Relaxed surfaces of Zr2IrAuPtHg (Amm2)

Miller indices refer to the conventional cell with roughly a = 5.0 Å, b = 5.0 Å, c = 8.8 Å. A slab's termination, or an adsorbate's site, needn't be the most stable one. Unless it was free, the lattice is the bulk crystal's, which may come from another functional.

A (100) slab (3 Au, 3 Hg, 3 Ir, 3 Pt and 6 Zr atoms), relaxed in r2SCAN with the first 6 atoms held:
18
Lattice="4.9738 0 0 -2.4869 4.4329 0 0 0 27.4728" pbc="T T F"
Au 2.487 0.639 12.489
Zr 0 2.104 12.489
Ir 2.487 3.469 12.489
Pt 0 0.865 14.984
Zr 2.487 2.297 14.984
Hg 0 3.8 14.984
Au 2.487 0.598 7.316
Zr 0 2.05 7.524
Ir 2.487 3.442 7.762
Hg 0 3.801 9.944
Pt 0 0.886 9.994
Zr 2.487 2.28 10.01
Zr 0 2.132 17.481
Ir 2.487 3.474 17.452
Au 2.487 0.607 17.561
Pt 0 0.967 19.827
Zr 2.487 2.392 19.81
Hg 0 3.903 20.461

A (010) slab (5 Au, 5 Hg, 5 Ir, 5 Pt and 10 Zr atoms), relaxed in r2SCAN:
30
Lattice="4.9891 0 0 0 8.8657 0 0 0 24.9477" pbc="T T F"
Hg 2.495 5.133 6.984
Au 0 3.763 7.443
Zr 2.495 2.129 7.522
Pt 2.495 7.997 7.649
Zr 0 6.802 7.652
Ir 0 0.917 7.793
Pt 2.495 3.582 9.911
Ir 0 5.394 9.909
Zr 2.495 6.522 9.909
Hg 2.495 0.647 10.033
Zr 0 2.339 9.973
Au 0 8.201 10.118
Ir 0 1.001 12.474
Zr 2.495 2.18 12.474
Au 0 3.81 12.474
Hg 2.495 5.076 12.474
Zr 0 6.715 12.474
Pt 2.495 7.965 12.474
Au 0 8.201 14.83
Hg 2.495 0.647 14.915
Zr 0 2.339 14.975
Pt 2.495 3.582 15.037
Ir 0 5.394 15.039
Zr 2.495 6.522 15.039
Ir 0 0.917 17.154
Zr 0 6.802 17.296
Pt 2.495 7.997 17.299
Zr 2.495 2.129 17.425
Au 0 3.763 17.505
Hg 2.495 5.133 17.964

A (011) slab (4 Au, 4 Hg, 4 Ir, 4 Pt and 8 Zr atoms), relaxed in r2SCAN with the first 12 atoms held:
24
Lattice="4.9891 0 0 0 5.0828 0 0 0 31.7287" pbc="T T F"
Hg 2.495 4.418 11.838
Zr 0 0.814 12.667
Pt 2.495 1.895 13.274
Ir 0 3.49 14.169
Zr 2.495 4.512 14.742
Au 0 0.875 15.553
Hg 2.495 1.985 16.176
Zr 0 3.463 17.005
Pt 2.495 4.544 17.611
Ir 0 1.056 18.506
Zr 2.495 2.079 19.08
Au 0 3.524 19.891
Hg 2.495 1.532 7.369
Zr 0 3.257 8.476
Pt 2.495 4.269 9.006
Ir 0 0.851 9.771
Zr 2.495 1.858 10.33
Au 0 3.306 11.239
Hg 2.495 4.624 20.562
Zr 0 1.038 21.334
Pt 2.495 2.091 22.07
Ir 0 3.755 22.716
Zr 2.495 4.692 23.424
Au 0 1.228 24.04

A (001) slab (4 Au, 4 Hg, 4 Ir, 4 Pt and 8 Zr atoms), relaxed in r2SCAN with the first 12 atoms held:
24
Lattice="4.9738 0 0 0 4.9891 0 0 0 31.4591" pbc="T T F"
Hg 2.487 2.495 11.933
Ir 0 0 12.264
Zr 0 2.495 13.436
Zr 2.487 0 13.628
Pt 2.487 2.495 14.867
Au 0 0 15.093
Hg 0 2.495 16.366
Ir 2.487 0 16.697
Zr 2.487 2.495 17.869
Zr 0 0 18.061
Pt 0 2.495 19.3
Au 2.487 0 19.526
Hg 0 2.495 7.179
Ir 2.487 0 7.937
Zr 2.487 2.495 8.994
Zr 0 0 9.171
Pt 0 2.495 10.408
Au 2.487 0 10.711
Hg 2.487 2.495 20.777
Ir 0 0 21.119
Zr 2.487 0 22.441
Zr 0 2.495 22.372
Pt 2.487 2.495 23.626
Au 0 0 24.026
